Relaxed structures: Ca3S2Se

In Ca3S2Se, every Ca atom was replaced by Mg or Ba. Each began in the structure of Ca3S2Se, and the atoms and the lattice relaxed within its symmetry.

Ca3S2Se (P-6m2), relaxed in PBEsol (VASP):
{"group": "P-6m2", "cell": {"a": 3.988, "c": 10.265}, "sites": [["Ca", "1b", 0, 0, 0.5], ["Ca", "2h", "1/3", "2/3", 0.1753], ["S", "2i", "2/3", "1/3", 0.3335], ["Se", "1a", 0, 0, 0]]}

Ca3S2Se (P-6m2), relaxed in SCAN (VASP):
{"group": "P-6m2", "cell": {"a": 4.033, "c": 10.382}, "sites": [["Ca", "1b", 0, 0, 0.5], ["Ca", "2h", "1/3", "2/3", 0.1746], ["S", "2i", "2/3", "1/3", 0.3331], ["Se", "1a", 0, 0, 0]]}

Mg3S2Se (P-6m2), unstable to distortion according to a learned potential, relaxed in PBEsol (VASP):
{"group": "P-6m2", "cell": {"a": 3.693, "c": 9.438}, "sites": [["Mg", "1b", 0, 0, 0.5], ["Mg", "2h", "1/3", "2/3", 0.1721], ["S", "2i", "2/3", "1/3", 0.3295], ["Se", "1a", 0, 0, 0]]}

Mg3S2Se (P-6m2), unstable to distortion according to a learned potential, relaxed in SCAN (VASP):
{"group": "P-6m2", "cell": {"a": 3.699, "c": 9.443}, "sites": [["Mg", "1b", 0, 0, 0.5], ["Mg", "2h", "1/3", "2/3", 0.1717], ["S", "2i", "2/3", "1/3", 0.3292], ["Se", "1a", 0, 0, 0]]}

Ba3S2Se (P-6m2), relaxed in SCAN (VASP):
{"group": "P-6m2", "cell": {"a": 4.506, "c": 11.62}, "sites": [["Ba", "1b", 0, 0, 0.5], ["Ba", "2h", "1/3", "2/3", 0.1749], ["S", "2i", "2/3", "1/3", 0.335], ["Se", "1a", 0, 0, 0]]}
